Relaxed surfaces of Sc2Ti3Si4 (Pnma)

Miller indices refer to the conventional cell with roughly a = 6.7 Å, b = 13.0 Å, c = 6.8 Å. A slab's termination, or an adsorbate's site, needn't be the most stable one. Unless it was free, the lattice is the bulk crystal's, which may come from another functional.

A (010) slab (8 Sc, 16 Si and 12 Ti atoms, net moment 7.1 μB), relaxed in r2SCAN:
36
Lattice="6.6726 0 0 0 6.8291 0 0 0 26.8653" pbc="T T F"
Si 4.362 0.175 7.519
Si 1.025 3.24 7.519
Sc 3.283 4.594 8.209
Sc 6.619 5.65 8.209
Ti 2.291 1.229 8.508
Ti 5.628 2.186 8.508
Ti 4.438 0.037 10.208
Si 0.272 0.819 10.165
Si 3.608 2.596 10.165
Ti 1.102 3.378 10.208
Si 5.304 4.309 10.183
Si 1.968 5.935 10.183
Ti 2.252 1.199 11.778
Ti 5.589 2.216 11.778
Sc 3.319 4.6 12.173
Sc 6.655 5.644 12.173
Si 4.44 0.247 12.93
Si 1.104 3.167 12.93
Si 5.569 3.662 13.935
Si 2.233 6.582 13.935
Sc 0.018 1.186 14.692
Sc 3.354 2.229 14.692
Ti 1.084 4.613 15.087
Ti 4.42 5.631 15.087
Si 4.705 0.894 16.682
Si 1.369 2.52 16.682
Ti 5.571 3.451 16.657
Si 3.064 4.234 16.7
Si 6.401 6.01 16.7
Ti 2.235 6.792 16.657
Ti 1.045 4.643 18.357
Ti 4.381 5.601 18.357
Sc 0.053 1.18 18.656
Sc 3.39 2.235 18.656
Si 5.647 3.589 19.346
Si 2.311 6.655 19.346

A (010) slab with H added as an adsorbate (1 H, 8 Sc, 16 Si and 12 Ti atoms, net moment 6.2 μB), relaxed in r2SCAN with the first 18 atoms held:
37
Lattice="6.6726 0 0 0 6.8291 0 0 0 26.8653" pbc="T T F"
Si 4.362 0.175 6.269
Si 1.025 3.24 6.269
Sc 3.283 4.594 6.959
Sc 6.619 5.65 6.959
Ti 2.291 1.229 7.258
Ti 5.628 2.186 7.258
Si 0.272 0.819 8.915
Si 3.608 2.596 8.915
Si 5.304 4.309 8.933
Si 1.968 5.935 8.933
Ti 4.438 0.037 8.958
Ti 1.102 3.378 8.958
Ti 2.252 1.199 10.528
Ti 5.589 2.216 10.528
Sc 3.319 4.6 10.923
Sc 6.655 5.644 10.923
Si 4.44 0.247 11.68
Si 1.104 3.167 11.68
Si 5.561 3.669 12.687
Si 2.237 6.581 12.689
Sc 6.672 1.166 13.422
Sc 3.363 2.229 13.431
Ti 1.058 4.631 13.837
Ti 4.427 5.64 13.858
Si 1.364 2.511 15.349
Si 4.712 0.904 15.446
Ti 5.577 3.446 15.416
Si 3.049 4.237 15.446
Ti 2.23 6.803 15.405
Si 6.414 6.008 15.504
Ti 4.359 5.631 17.1
Ti 1.043 4.505 17.168
Sc 0.119 1.313 17.421
Sc 3.311 2.225 17.42
H 1.5 2.908 18.107
Si 5.516 3.628 18.079
Si 2.266 6.598 18.067

A (010) slab with H added as an adsorbate (1 H, 8 Sc, 16 Si and 12 Ti atoms, net moment 5.3 μB), relaxed in r2SCAN with the first 18 atoms held:
37
Lattice="6.6726 0 0 0 6.8291 0 0 0 26.8653" pbc="T T F"
Si 4.362 0.175 6.269
Si 1.025 3.24 6.269
Sc 3.283 4.594 6.959
Sc 6.619 5.65 6.959
Ti 2.291 1.229 7.258
Ti 5.628 2.186 7.258
Si 0.272 0.819 8.915
Si 3.608 2.596 8.915
Si 5.304 4.309 8.933
Si 1.968 5.935 8.933
Ti 4.438 0.037 8.958
Ti 1.102 3.378 8.958
Ti 2.252 1.199 10.528
Ti 5.589 2.216 10.528
Sc 3.319 4.6 10.923
Sc 6.655 5.644 10.923
Si 4.44 0.247 11.68
Si 1.104 3.167 11.68
Si 5.574 3.65 12.692
Si 2.241 6.582 12.691
Sc 3.365 2.208 13.436
Sc 0.029 1.182 13.472
Ti 1.056 4.636 13.837
Ti 4.468 5.653 13.825
Si 3.076 4.229 15.342
Si 1.373 2.537 15.441
Ti 5.562 3.446 15.409
Ti 2.241 6.772 15.419
Si 4.703 0.875 15.459
Si 6.391 5.982 15.523
Ti 4.254 5.491 17.144
Ti 1.197 4.66 17.157
Sc 0.054 1.194 17.414
Sc 3.413 2.334 17.399
H 2.871 4.243 18.007
Si 5.752 3.627 18.058
Si 2.319 6.813 18.088
